Relaxed structures from a DFT study of these cases:
- HfCl4 adsorbed on a full inhibitor layer of acetylacetone (enol) (bound by Hacac → C5H7O2* + H*; 2.6 per nm²) on bare C54-TiSi2(001)
- the reaction HfCl4 → HfCl3* + Cl* at a full inhibitor layer of acetylacetone (enol) (bound by Hacac → C5H7O2* + H*; 2.6 per nm²) on bare C54-TiSi2(001)
- HfCl4 adsorbed on a full inhibitor layer of acetylacetone (enol) (bound by Hacac → C5H7O2* + H*; 2.6 per nm²), less one molecule per cell, on bare C54-TiSi2(001)
- the reaction HfCl4 → HfCl3* + Cl* at a full inhibitor layer of acetylacetone (enol) (bound by Hacac → C5H7O2* + H*; 2.6 per nm²), less one molecule per cell, on bare C54-TiSi2(001)

They can include metastable forms and reference structures, such as a clean host or a free molecule. Learned potentials proposed many of the starting structures, and made any amorphous part.

A slab (C20Cl4H32HfO8Si64Ti32), relaxed in r2SCAN+rVV10 with the first 48 atoms held:
161
Lattice="12.5473 0 0 -1.763 12.492 0 0 0 30" pbc="T T F"
Si 4.962 0.254 6
Ti 2.242 0.781 6
Si 12.07 1.307 6
Si 9.447 1.816 6
Ti 6.727 2.342 6
Si 4.008 2.869 6
Si 1.384 3.377 6
Ti 11.212 3.904 6
Si 8.493 4.43 6
Si 5.869 4.939 6
Ti 3.15 5.465 6
Si 0.43 5.992 6
Si 10.354 6.5 6
Ti 7.634 7.027 6
Si 4.915 7.553 6
Si 2.292 8.062 6
Ti -0.428 8.588 6
Si 9.4 9.115 6
Si 6.776 9.623 6
Ti 4.057 10.15 6
Si 1.338 10.676 6
Si -1.286 11.184 6
Ti 8.542 11.711 6
Si 5.822 12.238 6
Ti 0 0 8.127
Si 9.828 0.527 8.127
Si 7.204 1.035 8.127
Ti 4.485 1.562 8.127
Si 1.765 2.088 8.127
Si 11.689 2.596 8.127
Ti 8.97 3.123 8.127
Si 6.25 3.65 8.127
Si 3.627 4.158 8.127
Ti 0.907 4.684 8.127
Si 10.735 5.211 8.127
Si 8.112 5.719 8.127
Ti 5.392 6.246 8.127
Si 2.673 6.773 8.127
Si 0.049 7.281 8.127
Ti 9.877 7.808 8.127
Si 7.158 8.334 8.127
Si 4.534 8.842 8.127
Ti 1.815 9.369 8.127
Si -0.905 9.896 8.127
Si 9.019 10.404 8.127
Ti 6.299 10.931 8.127
Si 3.58 11.457 8.127
Si 0.956 11.965 8.127
Si 3.613 0.451 10.236
Si 5.368 2.674 10.224
Si 0.027 3.591 10.233
Si 1.794 5.794 10.219
Ti 3.614 7.793 10.211
Si 10.777 8.908 10.225
Si 5.399 9.813 10.213
Si 0.918 1.042 10.266
Si 8.042 2.096 10.277
Ti 2.707 3.131 10.316
Si 9.892 4.146 10.303
Ti 7.187 4.682 10.263
Si 4.447 5.253 10.341
Ti 11.638 6.254 10.317
Si 8.931 6.79 10.285
Si 6.344 7.261 10.287
Si 0.884 8.32 10.27
Si 2.766 10.344 10.327
Ti 0.029 10.929 10.294
Si 9.835 11.493 10.294
Si 7.239 11.94 10.308
Ti 4.519 12.478 10.309
Ti 10.748 1.555 10.425
Ti 8.079 9.388 10.41
Si 5.784 1.534 12.245
Si -0.414 4.725 12.249
Si 2.212 4.674 12.242
Si 5.13 10.987 12.209
Si 3.24 1.597 12.254
Si 7.822 3.372 12.341
Si 11.081 7.749 12.257
Si -0.541 12.353 12.316
Si 6.761 5.912 12.42
Si 4.018 6.613 12.437
Si 3.159 8.966 12.414
Si 0.629 9.625 12.406
Ti 8.35 0.743 12.507
Ti 0.668 2.414 12.518
Ti 4.882 3.904 12.544
Ti 9.506 5.537 12.509
Ti 1.256 7.035 12.522
Si 8.514 7.986 12.521
Ti 5.838 8.52 12.482
Ti 10.402 10.18 12.503
Si 11.137 0.173 12.633
Si 10.337 2.914 12.621
Ti 2.352 11.699 12.55
Si 7.644 10.787 12.686
H 6.174 5.008 13.606
H 1.074 10.606 13.622
O 7.536 8.382 13.949
H 11.196 0.533 14.102
H 10.442 2.663 14.1
O 3.997 3.713 14.32
O 10.143 5.766 14.35
O 0.478 6.796 14.308
O 3.232 12.083 14.308
O 7.777 0.667 14.364
O 1.205 2.691 14.373
H 5.22 9.501 14.434
O 10.376 10.145 14.355
C 7.448 9.787 14.46
C 6.05 9.847 15.075
C 4.962 0.216 15.42
H 3.002 0.996 15.438
H 5.784 10.866 15.358
C 7.376 1.014 15.528
C 1.27 3.221 15.537
C 3.666 4.077 15.496
C 10.267 6.205 15.541
C 0.155 6.992 15.528
C 9.73 10.251 15.493
C 8.394 10.074 15.571
H 4.964 5.738 15.747
H 8.716 2.624 15.834
H 11.788 3.744 15.82
H 1.527 8.55 15.931
C 6.081 0.817 16.026
H 8.332 6.935 15.953
H 6.034 9.195 15.958
C 3.615 0.335 16.062
C 2.404 3.847 16.072
C 11.447 6.73 16.096
H 1.358 11.851 16.061
C 0.006 3.153 16.336
H 5.631 4.211 16.299
C 4.715 4.811 16.276
H 8.52 5.212 16.257
H 2.127 6.949 16.313
H 9.296 1.083 16.431
C 8.406 1.715 16.36
H 12.189 2.123 16.353
C 9.014 6.181 16.364
C 1.241 7.588 16.37
H -1.444 11.536 16.48
H 7.955 10.191 16.556
C 10.596 10.584 16.665
H -1.175 9.821 16.78
H 5.903 1.229 17.011
H 3.656 0.738 17.072
H 2.285 4.219 17.081
H 11.364 7.004 17.14
H 4.403 5.045 17.292
H 8.049 1.963 17.358
H 0.126 3.528 17.35
H 9.194 6.399 17.415
H 0.953 7.732 17.409
Cl 3.395 10.039 17.625
H 10.02 10.654 17.587
Cl 6.289 7.694 18.419
Cl 6.71 11.484 18.76
Hf 5.26 9.698 18.926
Cl 4.557 9.577 21.114

A slab (C20Cl4H32HfO8Si64Ti32), relaxed in r2SCAN+rVV10 with the first 48 atoms held:
161
Lattice="12.5473 0 0 -1.763 12.492 0 0 0 30" pbc="T T F"
Si 4.962 0.254 6
Ti 2.242 0.781 6
Si 12.07 1.307 6
Si 9.447 1.816 6
Ti 6.727 2.342 6
Si 4.008 2.869 6
Si 1.384 3.377 6
Ti 11.212 3.904 6
Si 8.493 4.43 6
Si 5.869 4.939 6
Ti 3.15 5.465 6
Si 0.43 5.992 6
Si 10.354 6.5 6
Ti 7.634 7.027 6
Si 4.915 7.553 6
Si 2.292 8.062 6
Ti -0.428 8.588 6
Si 9.4 9.115 6
Si 6.776 9.623 6
Ti 4.057 10.15 6
Si 1.338 10.676 6
Si -1.286 11.184 6
Ti 8.542 11.711 6
Si 5.822 12.238 6
Ti 0 0 8.127
Si 9.828 0.527 8.127
Si 7.204 1.035 8.127
Ti 4.485 1.562 8.127
Si 1.765 2.088 8.127
Si 11.689 2.596 8.127
Ti 8.97 3.123 8.127
Si 6.25 3.65 8.127
Si 3.627 4.158 8.127
Ti 0.907 4.684 8.127
Si 10.735 5.211 8.127
Si 8.112 5.719 8.127
Ti 5.392 6.246 8.127
Si 2.673 6.773 8.127
Si 0.049 7.281 8.127
Ti 9.877 7.808 8.127
Si 7.158 8.334 8.127
Si 4.534 8.842 8.127
Ti 1.815 9.369 8.127
Si -0.905 9.896 8.127
Si 9.019 10.404 8.127
Ti 6.299 10.931 8.127
Si 3.58 11.457 8.127
Si 0.956 11.965 8.127
Si 3.614 0.449 10.233
Si 5.368 2.675 10.225
Si 0.027 3.591 10.234
Si 1.794 5.794 10.218
Ti 3.615 7.793 10.209
Si 10.778 8.907 10.225
Si 5.398 9.814 10.216
Si 0.915 1.043 10.265
Si 8.043 2.09 10.276
Ti 2.706 3.132 10.315
Si 9.891 4.147 10.302
Ti 7.187 4.681 10.258
Si 4.448 5.253 10.34
Ti 11.639 6.254 10.317
Si 8.931 6.79 10.286
Si 6.347 7.26 10.29
Si 0.886 8.319 10.268
Si 2.768 10.342 10.325
Ti 0.03 10.929 10.294
Si 9.832 11.494 10.293
Si 7.237 11.942 10.315
Ti 4.52 12.476 10.31
Ti 10.746 1.555 10.424
Ti 8.079 9.389 10.409
Si 5.771 1.531 12.244
Si 3.234 1.592 12.248
Si 2.209 4.675 12.241
Si 5.136 10.987 12.216
Si 7.83 3.376 12.326
Si -0.412 4.725 12.251
Si 11.088 7.752 12.259
Si -0.54 12.355 12.313
Si 6.772 5.903 12.42
Si 4.022 6.614 12.432
Si 3.161 8.969 12.411
Si 0.625 9.62 12.399
Ti 8.345 0.751 12.518
Ti 0.666 2.415 12.519
Ti 4.879 3.907 12.546
Ti 9.514 5.539 12.516
Ti 1.257 7.035 12.521
Si 8.531 7.988 12.515
Ti 5.844 8.522 12.487
Ti 10.403 10.183 12.501
Ti 2.333 11.688 12.538
Si 11.134 0.175 12.632
Si 10.337 2.913 12.614
Si 7.648 10.785 12.693
H 6.181 5.005 13.608
H 1.074 10.604 13.618
O 7.547 8.364 13.934
H 11.201 0.54 14.099
H 10.43 2.658 14.093
O 4.003 3.72 14.333
O 0.477 6.807 14.312
O 10.376 10.164 14.346
O 3.225 12.062 14.342
O 7.723 0.699 14.428
O 1.204 2.71 14.378
O 10.132 5.771 14.369
H 5.236 9.43 14.435
C 7.456 9.768 14.455
C 6.056 9.831 15.059
H 2.969 1.197 15.183
H 7.894 3.25 15.303
H 5.77 10.863 15.265
C 4.858 0.3 15.364
C 7.222 1.275 15.437
C 1.246 3.301 15.515
C 3.638 4.167 15.471
C 10.244 6.284 15.534
C 0.122 7.109 15.501
C 9.73 10.254 15.49
H 4.828 5.91 15.64
C 8.4 10.046 15.568
H 11.761 3.836 15.719
H 8.215 6.789 15.824
H 1.393 8.765 15.814
C 3.473 0.517 15.881
H 1.161 12.066 15.858
C 5.944 0.979 15.997
H 9.062 2.166 16.046
C 8.001 2.414 16.011
C 2.369 3.956 16.038
H 6.03 9.252 15.988
C 11.406 6.869 16.062
C 4.646 4.992 16.213
C -0.033 3.281 16.29
H 5.6 4.46 16.252
H 2.095 7.233 16.288
C 1.168 7.813 16.307
H 12.15 2.253 16.366
C 8.998 6.25 16.367
H 8.665 5.215 16.48
H -1.499 11.594 16.472
H 7.958 10.146 16.553
H 5.62 1.716 16.724
C 10.588 10.618 16.657
H -1.146 9.896 16.768
H 3.447 0.959 16.876
H 7.646 2.724 16.993
H 2.229 4.386 17.021
H 11.3 7.219 17.081
H 4.325 5.252 17.219
H 0.066 3.72 17.28
H 9.135 6.7 17.348
H 0.87 8.003 17.336
Cl 3.378 10.345 17.298
H 10.014 10.664 17.581
Cl 6.824 12.316 17.943
Hf 4.555 12.041 18.387
Cl 5.149 1.387 19.247
Cl 4.811 10.917 20.4

A slab (C20H32O8Si64Ti32), relaxed in r2SCAN+rVV10 with the first 48 atoms held:
156
Lattice="12.5473 0 0 -1.763 12.492 0 0 0 25" pbc="T T F"
Si 4.962 0.254 6
Ti 2.242 0.781 6
Si 12.07 1.307 6
Si 9.447 1.816 6
Ti 6.727 2.342 6
Si 4.008 2.869 6
Si 1.384 3.377 6
Ti 11.212 3.904 6
Si 8.493 4.43 6
Si 5.869 4.939 6
Ti 3.15 5.465 6
Si 0.43 5.992 6
Si 10.354 6.5 6
Ti 7.634 7.027 6
Si 4.915 7.553 6
Si 2.292 8.062 6
Ti -0.428 8.588 6
Si 9.4 9.115 6
Si 6.776 9.623 6
Ti 4.057 10.15 6
Si 1.338 10.676 6
Si -1.286 11.184 6
Ti 8.542 11.711 6
Si 5.822 12.238 6
Ti 0 0 8.127
Si 9.828 0.527 8.127
Si 7.204 1.035 8.127
Ti 4.485 1.562 8.127
Si 1.765 2.088 8.127
Si 11.689 2.596 8.127
Ti 8.97 3.123 8.127
Si 6.25 3.65 8.127
Si 3.627 4.158 8.127
Ti 0.907 4.684 8.127
Si 10.735 5.211 8.127
Si 8.112 5.719 8.127
Ti 5.392 6.246 8.127
Si 2.673 6.773 8.127
Si 0.049 7.281 8.127
Ti 9.877 7.808 8.127
Si 7.158 8.334 8.127
Si 4.534 8.842 8.127
Ti 1.815 9.369 8.127
Si -0.905 9.896 8.127
Si 9.019 10.404 8.127
Ti 6.299 10.931 8.127
Si 3.58 11.457 8.127
Si 0.956 11.965 8.127
Si 3.612 0.453 10.237
Si 5.366 2.674 10.224
Si 0.026 3.592 10.235
Si 1.795 5.795 10.22
Ti 3.614 7.794 10.211
Si 10.778 8.909 10.224
Si 5.4 9.814 10.214
Si 0.918 1.041 10.267
Si 8.043 2.096 10.276
Ti 2.706 3.131 10.316
Si 9.892 4.146 10.303
Ti 7.188 4.681 10.262
Si 4.448 5.253 10.34
Ti 11.639 6.254 10.317
Si 8.931 6.788 10.286
Si 6.346 7.26 10.288
Si 0.885 8.321 10.271
Si 2.764 10.347 10.324
Ti 0.029 10.93 10.292
Si 9.834 11.491 10.295
Si 7.237 11.94 10.307
Ti 4.517 12.48 10.306
Ti 10.747 1.556 10.425
Ti 8.079 9.386 10.409
Si 5.783 1.535 12.244
Si 2.213 4.676 12.243
Si 5.111 10.987 12.208
Si 3.239 1.598 12.255
Si 7.827 3.373 12.341
Si -0.408 4.728 12.253
Si 11.088 7.751 12.256
Si -0.545 12.349 12.317
Si 6.768 5.909 12.421
Si 4.023 6.615 12.436
Si 3.158 8.972 12.408
Si 0.623 9.63 12.405
Ti 8.347 0.74 12.503
Ti 0.666 2.412 12.518
Ti 4.881 3.903 12.543
Ti 9.514 5.539 12.511
Ti 1.262 7.04 12.524
Si 8.525 7.988 12.52
Ti 5.844 8.524 12.483
Ti 10.395 10.177 12.506
Ti 2.351 11.702 12.549
Si 11.129 0.169 12.628
Si 10.34 2.915 12.621
Si 7.623 10.78 12.675
H 6.174 5.006 13.604
H 1.07 10.609 13.622
O 7.561 8.374 13.955
H 11.189 0.528 14.098
H 10.443 2.662 14.101
O 4 3.704 14.321
O 0.504 6.828 14.323
O 3.223 12.083 14.306
O 7.783 0.646 14.362
O 1.204 2.686 14.376
O 10.167 5.783 14.351
H 5.205 9.385 14.408
C 7.418 9.778 14.45
O 10.331 10.135 14.357
C 6.01 9.792 15.046
H 5.69 10.807 15.284
C 4.973 0.187 15.434
H 3.003 0.945 15.462
C 1.265 3.235 15.53
C 3.667 4.072 15.495
C 10.281 6.241 15.536
C 0.163 7.052 15.532
C 9.679 10.301 15.486
C 7.408 0.92 15.551
C 8.342 10.124 15.563
H 4.983 5.717 15.74
H 11.785 3.782 15.773
H 8.301 6.875 15.894
H 1.53 8.622 15.929
H 8.872 2.403 15.953
H 6.002 9.184 15.957
C 3.633 0.307 16.092
C 6.11 0.74 16.051
C 2.401 3.855 16.067
C 11.45 6.792 16.09
H 1.387 11.818 16.12
C -0.009 3.201 16.317
H 5.628 4.188 16.309
C 4.721 4.798 16.277
H 8.597 5.19 16.308
C 8.48 1.497 16.426
H 12.164 2.175 16.36
C 9.026 6.194 16.356
H 2.122 7.026 16.353
C 1.237 7.668 16.38
H -1.495 11.637 16.398
H 9.314 0.791 16.471
H 7.885 10.285 16.535
C 10.544 10.698 16.639
H -1.228 9.943 16.798
H 3.683 0.734 17.092
H 5.952 1.112 17.055
H 2.279 4.24 17.071
H 11.353 7.085 17.127
H 0.103 3.606 17.32
H 4.404 5.044 17.288
H 8.131 1.721 17.433
H 9.186 6.486 17.392
H 0.928 7.829 17.411
H 9.968 10.822 17.555

A slab (C20H32O8Si64Ti32), relaxed in r2SCAN+rVV10 with the first 48 atoms held:
156
Lattice="12.5473 0 0 -1.763 12.492 0 0 0 25" pbc="T T F"
Si 4.962 0.254 6
Ti 2.242 0.781 6
Si 12.07 1.307 6
Si 9.447 1.816 6
Ti 6.727 2.342 6
Si 4.008 2.869 6
Si 1.384 3.377 6
Ti 11.212 3.904 6
Si 8.493 4.43 6
Si 5.869 4.939 6
Ti 3.15 5.465 6
Si 0.43 5.992 6
Si 10.354 6.5 6
Ti 7.634 7.027 6
Si 4.915 7.553 6
Si 2.292 8.062 6
Ti -0.428 8.588 6
Si 9.4 9.115 6
Si 6.776 9.623 6
Ti 4.057 10.15 6
Si 1.338 10.676 6
Si -1.286 11.184 6
Ti 8.542 11.711 6
Si 5.822 12.238 6
Ti 0 0 8.127
Si 9.828 0.527 8.127
Si 7.204 1.035 8.127
Ti 4.485 1.562 8.127
Si 1.765 2.088 8.127
Si 11.689 2.596 8.127
Ti 8.97 3.123 8.127
Si 6.25 3.65 8.127
Si 3.627 4.158 8.127
Ti 0.907 4.684 8.127
Si 10.735 5.211 8.127
Si 8.112 5.719 8.127
Ti 5.392 6.246 8.127
Si 2.673 6.773 8.127
Si 0.049 7.281 8.127
Ti 9.877 7.808 8.127
Si 7.158 8.334 8.127
Si 4.534 8.842 8.127
Ti 1.815 9.369 8.127
Si -0.905 9.896 8.127
Si 9.019 10.404 8.127
Ti 6.299 10.931 8.127
Si 3.58 11.457 8.127
Si 0.956 11.965 8.127
Si 3.615 0.459 10.23
Si 5.364 2.682 10.22
Si 0.023 3.59 10.235
Si 1.794 5.788 10.216
Ti 3.597 7.804 10.22
Si 10.772 8.906 10.219
Si 5.406 9.812 10.21
Ti 6.281 0.003 10.295
Si 0.922 1.029 10.273
Si 8.042 2.105 10.275
Ti 2.703 3.131 10.31
Si 9.89 4.149 10.303
Ti 7.185 4.683 10.259
Si 4.446 5.262 10.341
Ti 11.64 6.253 10.309
Si 8.929 6.787 10.287
Si 6.342 7.261 10.289
Si 0.877 8.331 10.291
Si 2.772 10.362 10.303
Ti 0.038 10.921 10.337
Si 9.831 11.499 10.291
Si 7.228 11.944 10.306
Ti 10.745 1.56 10.425
Ti 8.077 9.388 10.403
Si 5.773 1.543 12.232
Si 2.22 4.665 12.235
Si 11.161 7.78 12.249
Si 5.086 10.986 12.192
Si 3.222 1.594 12.25
Si 7.819 3.377 12.34
Si -0.406 4.732 12.251
Si -0.582 12.336 12.333
Si 6.771 5.91 12.417
Si 4.029 6.634 12.437
Si 3.104 9.04 12.396
Ti 8.33 0.74 12.499
Ti 0.664 2.405 12.516
Ti 4.885 3.915 12.537
Ti 9.518 5.551 12.509
Ti 1.258 6.997 12.518
Si 8.539 7.993 12.515
Ti 5.844 8.532 12.485
Si 0.568 9.606 12.542
Ti 10.326 10.171 12.498
Ti 2.452 11.752 12.5
Si 11.111 0.171 12.631
Si 10.34 2.929 12.62
Si 7.586 10.78 12.659
H 6.174 5.01 13.602
O 7.541 8.369 13.942
H 0.466 10.009 14.006
H 11.142 0.527 14.104
H 10.437 2.669 14.1
O 7.697 0.631 14.344
O 4.009 3.694 14.309
O 10.183 5.811 14.338
O 0.537 6.837 14.322
O 10.238 10.12 14.344
O 3.083 12.023 14.331
O 1.201 2.695 14.369
H 5.148 9.329 14.378
C 7.362 9.768 14.432
C 5.946 9.761 15.011
H 5.605 10.773 15.231
C 4.881 0.127 15.464
C 7.308 0.941 15.519
C 1.289 3.194 15.543
C 3.704 3.997 15.508
C 10.303 6.26 15.527
C 0.198 7.038 15.538
C 9.6 10.311 15.476
H 2.867 0.746 15.578
C 8.264 10.141 15.553
H 11.817 3.753 15.836
H 5.057 5.601 15.825
H 8.693 2.506 15.87
H 8.333 6.926 15.89
H 1.698 8.486 15.94
H 5.939 9.165 15.93
C 6.013 0.733 16.029
C 2.444 3.771 16.089
C 11.479 6.789 16.087
C 3.571 0.17 16.189
C 0.026 3.147 16.347
H 5.68 4.028 16.291
C 4.785 4.658 16.311
H 8.598 5.232 16.286
C 9.046 6.228 16.344
H -1.548 11.646 16.348
H 1.399 11.651 16.266
H 9.223 0.935 16.432
C 8.352 1.595 16.373
H 12.189 2.123 16.363
H 2.109 6.854 16.442
C 1.293 7.583 16.407
H 7.794 10.327 16.515
C 10.475 10.722 16.615
H -1.308 9.959 16.79
H 5.86 1.121 17.028
H 2.343 4.108 17.113
H 11.385 7.067 17.129
H 3.642 0.623 17.176
H 4.491 4.849 17.341
H 7.997 1.831 17.374
H 0.157 3.516 17.362
H 9.209 6.505 17.384
H 0.961 7.805 17.42
H 9.903 10.88 17.529

A slab (C20H32O8Si64Ti32), relaxed in r2SCAN+rVV10 with the first 48 atoms held:
156
Lattice="12.5473 0 0 -1.763 12.492 0 0 0 25" pbc="T T F"
Si 4.962 0.254 6
Ti 2.242 0.781 6
Si 12.07 1.307 6
Si 9.447 1.816 6
Ti 6.727 2.342 6
Si 4.008 2.869 6
Si 1.384 3.377 6
Ti 11.212 3.904 6
Si 8.493 4.43 6
Si 5.869 4.939 6
Ti 3.15 5.465 6
Si 0.43 5.992 6
Si 10.354 6.5 6
Ti 7.634 7.027 6
Si 4.915 7.553 6
Si 2.292 8.062 6
Ti -0.428 8.588 6
Si 9.4 9.115 6
Si 6.776 9.623 6
Ti 4.057 10.15 6
Si 1.338 10.676 6
Si -1.286 11.184 6
Ti 8.542 11.711 6
Si 5.822 12.238 6
Ti 0 0 8.127
Si 9.828 0.527 8.127
Si 7.204 1.035 8.127
Ti 4.485 1.562 8.127
Si 1.765 2.088 8.127
Si 11.689 2.596 8.127
Ti 8.97 3.123 8.127
Si 6.25 3.65 8.127
Si 3.627 4.158 8.127
Ti 0.907 4.684 8.127
Si 10.735 5.211 8.127
Si 8.112 5.719 8.127
Ti 5.392 6.246 8.127
Si 2.673 6.773 8.127
Si 0.049 7.281 8.127
Ti 9.877 7.808 8.127
Si 7.158 8.334 8.127
Si 4.534 8.842 8.127
Ti 1.815 9.369 8.127
Si -0.905 9.896 8.127
Si 9.019 10.404 8.127
Ti 6.299 10.931 8.127
Si 3.58 11.457 8.127
Si 0.956 11.965 8.127
Si 3.611 0.453 10.236
Si 5.366 2.675 10.225
Si 0.024 3.593 10.235
Si 1.794 5.795 10.221
Ti 3.614 7.793 10.21
Si 10.779 8.908 10.225
Si 5.402 9.812 10.212
Si 0.918 1.039 10.269
Si 8.044 2.097 10.277
Ti 2.706 3.131 10.317
Si 9.894 4.146 10.303
Ti 7.189 4.68 10.262
Si 4.448 5.252 10.337
Ti 11.639 6.255 10.315
Si 8.931 6.787 10.285
Si 6.346 7.259 10.288
Si 0.885 8.321 10.271
Si 2.763 10.346 10.324
Ti 0.029 10.93 10.293
Si 9.833 11.49 10.295
Si 7.237 11.941 10.307
Ti 4.517 12.481 10.306
Ti 10.747 1.556 10.426
Ti 8.079 9.386 10.407
Si 5.78 1.533 12.244
Si 2.214 4.677 12.244
Si 5.105 10.983 12.204
Si 3.236 1.593 12.257
Si 7.824 3.37 12.344
Si -0.407 4.732 12.254
Si 11.092 7.749 12.255
Si -0.543 12.347 12.322
Si 6.769 5.908 12.422
Si 4.03 6.612 12.434
Si 3.158 8.969 12.408
Si 0.617 9.631 12.407
Ti 8.346 0.74 12.502
Ti 0.666 2.415 12.516
Ti 4.883 3.904 12.544
Ti 9.512 5.54 12.511
Ti 1.26 7.037 12.527
Si 8.527 7.99 12.516
Ti 5.847 8.525 12.483
Ti 10.394 10.175 12.507
Ti 2.354 11.698 12.545
Si 11.128 0.168 12.629
Si 10.345 2.92 12.623
Si 7.621 10.779 12.673
H 6.174 5.001 13.603
H 1.064 10.608 13.622
O 7.56 8.37 13.949
H 11.179 0.527 14.099
H 10.455 2.665 14.104
O 4.018 3.691 14.317
O 10.167 5.785 14.345
O 0.514 6.822 14.325
O 3.224 12.065 14.301
O 7.77 0.64 14.357
O 1.213 2.682 14.367
H 5.199 9.381 14.402
C 7.414 9.774 14.446
O 10.326 10.124 14.358
C 6.006 9.783 15.042
H 5.685 10.795 15.288
C 4.983 0.118 15.455
C 3.728 3.937 15.533
C 10.294 6.208 15.542
C 9.674 10.283 15.488
H 2.989 0.809 15.564
C 7.406 0.89 15.555
C 1.309 3.141 15.557
C 0.197 6.96 15.554
C 8.337 10.114 15.562
H 11.859 3.737 15.917
H 5.135 5.483 15.913
H 5.998 9.168 15.949
H 8.831 2.406 15.969
H 8.368 6.96 15.954
H 1.657 8.424 16.04
C 3.656 0.164 16.147
C 6.118 0.676 16.069
C 2.471 3.695 16.115
C 11.483 6.702 16.11
H 1.444 11.658 16.141
H 8.531 5.23 16.231
H 12.183 2.059 16.31
H 5.701 3.87 16.314
H 9.334 0.795 16.435
C 8.477 1.475 16.425
C 0.053 3.068 16.369
C 4.83 4.531 16.36
C 9.037 6.191 16.358
H 2.15 6.77 16.362
C 1.306 7.464 16.431
H -1.486 11.594 16.42
H 7.879 10.27 16.535
C 10.541 10.658 16.647
H -1.24 9.892 16.798
H 5.97 1.016 17.087
H 3.717 0.544 17.165
H 2.383 3.983 17.154
H 11.403 6.944 17.162
H 8.141 1.663 17.443
H 0.206 3.355 17.408
H 4.543 4.689 17.398
H 9.213 6.387 17.414
H 1.008 7.577 17.472
H 9.964 10.777 17.563

A slab (C20Cl4H32HfO8Si64Ti32), relaxed in r2SCAN+rVV10 with the first 48 atoms held:
161
Lattice="12.5473 0 0 -1.763 12.492 0 0 0 30" pbc="T T F"
Si 4.962 0.254 6
Ti 2.242 0.781 6
Si 12.07 1.307 6
Si 9.447 1.816 6
Ti 6.727 2.342 6
Si 4.008 2.869 6
Si 1.384 3.377 6
Ti 11.212 3.904 6
Si 8.493 4.43 6
Si 5.869 4.939 6
Ti 3.15 5.465 6
Si 0.43 5.992 6
Si 10.354 6.5 6
Ti 7.634 7.027 6
Si 4.915 7.553 6
Si 2.292 8.062 6
Ti -0.428 8.588 6
Si 9.4 9.115 6
Si 6.776 9.623 6
Ti 4.057 10.15 6
Si 1.338 10.676 6
Si -1.286 11.184 6
Ti 8.542 11.711 6
Si 5.822 12.238 6
Ti 0 0 8.127
Si 9.828 0.527 8.127
Si 7.204 1.035 8.127
Ti 4.485 1.562 8.127
Si 1.765 2.088 8.127
Si 11.689 2.596 8.127
Ti 8.97 3.123 8.127
Si 6.25 3.65 8.127
Si 3.627 4.158 8.127
Ti 0.907 4.684 8.127
Si 10.735 5.211 8.127
Si 8.112 5.719 8.127
Ti 5.392 6.246 8.127
Si 2.673 6.773 8.127
Si 0.049 7.281 8.127
Ti 9.877 7.808 8.127
Si 7.158 8.334 8.127
Si 4.534 8.842 8.127
Ti 1.815 9.369 8.127
Si -0.905 9.896 8.127
Si 9.019 10.404 8.127
Ti 6.299 10.931 8.127
Si 3.58 11.457 8.127
Si 0.956 11.965 8.127
Si 5.386 2.637 10.23
Si -0.017 3.574 10.244
Ti 7.198 4.68 10.226
Si 10.798 8.893 10.242
Si 5.399 9.837 10.224
Si 3.574 0.52 10.271
Si 0.912 1.032 10.261
Ti 10.742 1.556 10.291
Si 8.047 2.098 10.325
Si 9.899 4.166 10.279
Si 4.497 5.153 10.257
Si 1.823 5.711 10.305
Ti 11.656 6.24 10.348
Si 8.95 6.81 10.289
Si 6.321 7.287 10.258
Ti 3.605 7.785 10.275
Si 0.9 8.338 10.259
Si 2.739 10.416 10.253
Ti 0.048 10.924 10.268
Si 9.864 11.457 10.258
Si 7.236 11.964 10.322
Ti 4.532 12.487 10.283
Ti 2.692 3.147 10.395
Ti 8.076 9.399 10.395
Si 5.855 1.475 12.227
Si 5.113 11.008 12.229
Si -0.19 4.744 12.293
Si 6.961 6.044 12.253
Si 3.85 6.326 12.312
Si 11.086 7.745 12.303
Si 3.123 9.189 12.268
Si -0.401 12.309 12.271
Si 11.106 0.162 12.382
Si 3.281 1.681 12.362
Si 10.258 2.882 12.417
Si 7.719 3.502 12.387
Si 0.601 9.655 12.418
Ti 0.379 2.223 12.533
Ti 5.09 3.901 12.532
Ti 9.451 5.515 12.512
Ti 1.297 7.096 12.47
Si 8.582 8.079 12.509
Ti 5.833 8.545 12.486
Ti 10.432 10.216 12.518
Ti 2.322 11.711 12.534
Ti 8.43 0.763 12.625
Si 7.609 10.753 12.671
Si 2.22 4.609 12.791
H 5.998 5.389 13.414
H 11.685 1.048 13.549
H 9.692 1.953 13.587
H 0.983 10.627 13.651
O 7.641 8.4 13.946
H 11.675 5.891 14.059
Cl 4.454 7.291 14.268
O 3.17 12.058 14.279
O 0.846 2.431 14.39
H 5.284 9.727 14.407
O 10.452 10.24 14.378
O 7.764 0.512 14.475
O 2.494 4.58 14.513
O 1.08 7.206 14.466
C 7.509 9.796 14.468
O 9.375 5.778 14.667
Hf 7.448 4.811 14.812
Cl 5.331 3.429 15.025
C 11.556 6.397 15.013
C 6.127 9.807 15.103
C 0.195 7.072 15.374
C 4.946 0.013 15.48
C 10.275 6.32 15.491
C 9.778 10.336 15.504
H 3.087 0.998 15.591
C 0.575 2.646 15.62
C 8.451 10.113 15.567
H 5.948 10.739 15.624
C 7.435 0.41 15.703
C 2.195 4.503 15.774
H 6.059 8.982 15.816
H 12.087 0.806 15.882
H 11.076 2.244 15.939
H 1.247 11.778 15.984
C 3.608 0.191 16.122
C 6.115 0.311 16.177
C 12.044 1.833 16.248
Cl 8.657 3.348 16.233
H 9.502 0.498 16.274
C 1.261 3.631 16.325
H 2.969 6.421 16.263
H -1.108 11.296 16.446
Cl 6.602 6.314 16.465
H 9.067 7.653 16.599
H 8.011 10.195 16.555
C 8.53 0.342 16.735
H 4.024 5.096 16.665
C 2.976 5.409 16.662
C 0.49 7.697 16.698
H 1.54 7.977 16.739
C 10.584 10.679 16.723
C 9.791 6.854 16.783
H -0.101 8.609 16.806
H 3.675 0.449 17.177
H 5.999 0.481 17.24
H 10.965 9.776 17.206
H 6.752 11.852 17.214
H 12.092 1.856 17.336
H 9.269 6.075 17.34
H 1.07 3.722 17.385
H 10.613 7.238 17.38
H 8.365 1.085 17.513
H 0.246 7.035 17.53
H 9.977 11.208 17.458
H 2.596 5.397 17.682
